Relaxed structures from a DFT study of B2 adsorbed on Al-terminated RuAl(100)

They can include metastable forms and reference structures, such as a clean host or a free molecule. Learned potentials proposed many of the starting structures, and made any amorphous part.

A slab (Al48B2Ru36), relaxed in rev-vdW-DF2 with the first 48 atoms held:
86
Lattice="10.7907 0 0 -4.1503 9.9606 0 0 0 22.5" pbc="T T F"
Al 0 0 6
Al 4.15 0.83 6
Al 8.3 1.66 6
Al 1.66 2.49 6
Al 5.81 3.32 6
Al -0.83 4.15 6
Al 3.32 4.98 6
Al 7.471 5.81 6
Al 0.83 6.64 6
Al 4.98 7.471 6
Al -1.66 8.3 6
Al 2.49 9.131 6
Ru 2.075 0.415 7.496
Ru 6.225 1.245 7.496
Ru -0.415 2.075 7.496
Ru 3.735 2.905 7.496
Ru 7.886 3.735 7.496
Ru 1.245 4.565 7.496
Ru 5.395 5.395 7.496
Ru -1.245 6.225 7.496
Ru 2.905 7.056 7.496
Ru 7.055 7.886 7.496
Ru 0.415 8.716 7.496
Ru 4.565 9.546 7.496
Al 0 0 8.993
Al 4.15 0.83 8.993
Al 8.3 1.66 8.993
Al 1.66 2.49 8.993
Al 5.81 3.32 8.993
Al -0.83 4.15 8.993
Al 3.32 4.98 8.993
Al 7.471 5.81 8.993
Al 0.83 6.64 8.993
Al 4.98 7.471 8.993
Al -1.66 8.3 8.993
Al 2.49 9.131 8.993
Ru 2.075 0.415 10.489
Ru 6.225 1.245 10.489
Ru -0.415 2.075 10.489
Ru 3.735 2.905 10.489
Ru 7.886 3.735 10.489
Ru 1.245 4.565 10.489
Ru 5.395 5.395 10.489
Ru -1.245 6.225 10.489
Ru 2.905 7.056 10.489
Ru 7.055 7.886 10.489
Ru 0.415 8.716 10.489
Ru 4.565 9.546 10.489
Al 4.179 0.841 11.98
Al 8.288 1.633 11.99
Al 1.681 2.502 11.954
Al 5.79 3.299 11.99
Al -0.843 4.152 11.973
Al 3.295 4.98 11.969
Al 7.477 5.799 11.973
Al 0.833 6.638 11.966
Al 4.983 7.495 11.954
Al -1.663 8.302 11.966
Al 2.489 9.161 11.98
Al -4.141 9.937 11.969
Ru 7.845 3.674 13.445
Ru 2.093 0.413 13.512
Ru -0.368 2.087 13.465
Ru 3.728 2.916 13.527
Ru 5.389 5.443 13.465
Ru -1.253 6.213 13.498
Ru 2.896 7.071 13.512
Ru 0.427 8.733 13.527
Ru 4.578 9.543 13.527
Ru 1.197 4.561 13.565
Ru 7.07 7.839 13.565
Ru 6.275 1.32 13.801
Al 4.113 0.837 14.81
Al 1.662 2.491 14.79
Al 3.276 5.013 14.762
Al 0.802 6.645 14.788
Al 4.981 7.472 14.79
Al -1.645 8.277 14.788
Al 2.511 9.098 14.81
Al -4.103 9.933 14.762
Al -0.952 4.149 14.897
Al 7.516 5.697 14.897
Al 8.658 1.582 14.955
Al 5.6 3.62 14.955
B 6.906 2.266 15.612
B 7.785 3.584 15.809

A slab (Al48B2Ru36), relaxed in rev-vdW-DF2 with the first 48 atoms held:
86
Lattice="10.7907 0 0 -4.1503 9.9606 0 0 0 22.5" pbc="T T F"
Al 0 0 6
Al 4.15 0.83 6
Al 8.3 1.66 6
Al 1.66 2.49 6
Al 5.81 3.32 6
Al -0.83 4.15 6
Al 3.32 4.98 6
Al 7.471 5.81 6
Al 0.83 6.64 6
Al 4.98 7.471 6
Al -1.66 8.3 6
Al 2.49 9.131 6
Ru 2.075 0.415 7.496
Ru 6.225 1.245 7.496
Ru -0.415 2.075 7.496
Ru 3.735 2.905 7.496
Ru 7.886 3.735 7.496
Ru 1.245 4.565 7.496
Ru 5.395 5.395 7.496
Ru -1.245 6.225 7.496
Ru 2.905 7.056 7.496
Ru 7.055 7.886 7.496
Ru 0.415 8.716 7.496
Ru 4.565 9.546 7.496
Al 0 0 8.993
Al 4.15 0.83 8.993
Al 8.3 1.66 8.993
Al 1.66 2.49 8.993
Al 5.81 3.32 8.993
Al -0.83 4.15 8.993
Al 3.32 4.98 8.993
Al 7.471 5.81 8.993
Al 0.83 6.64 8.993
Al 4.98 7.471 8.993
Al -1.66 8.3 8.993
Al 2.49 9.131 8.993
Ru 2.075 0.415 10.489
Ru 6.225 1.245 10.489
Ru -0.415 2.075 10.489
Ru 3.735 2.905 10.489
Ru 7.886 3.735 10.489
Ru 1.245 4.565 10.489
Ru 5.395 5.395 10.489
Ru -1.245 6.225 10.489
Ru 2.905 7.056 10.489
Ru 7.055 7.886 10.489
Ru 0.415 8.716 10.489
Ru 4.565 9.546 10.489
Al 0.005 0.014 11.956
Al 4.15 0.844 11.975
Al 8.303 1.661 11.986
Al 1.691 2.51 11.993
Al 5.808 3.32 11.982
Al -0.828 4.151 11.982
Al 3.289 4.96 11.993
Al 7.468 5.809 11.986
Al 0.83 6.626 11.975
Al 4.975 7.457 11.956
Al -1.654 8.299 11.96
Al 2.484 9.132 11.96
Ru 2.093 0.425 13.521
Ru 6.227 1.262 13.504
Ru -0.407 2.093 13.5
Ru 7.886 3.735 13.476
Ru 5.387 5.378 13.5
Ru -1.247 6.208 13.504
Ru 2.887 7.046 13.521
Ru 7.055 7.904 13.487
Ru 0.415 8.716 13.516
Ru 4.566 9.527 13.487
Ru 3.798 2.923 13.617
Ru 1.182 4.548 13.617
Al 0.002 0.008 14.757
Al 4.182 0.822 14.809
Al 1.665 2.475 14.81
Al 3.316 4.996 14.81
Al 0.798 6.648 14.809
Al 4.978 7.462 14.756
Al -1.662 8.294 14.768
Al 2.492 9.137 14.768
Al 8.345 1.488 14.912
Al 7.426 5.982 14.913
Al 5.991 3.354 14.999
Al -1.011 4.116 14.999
B 8.04 2.986 16.211
B 7.727 4.483 16.21
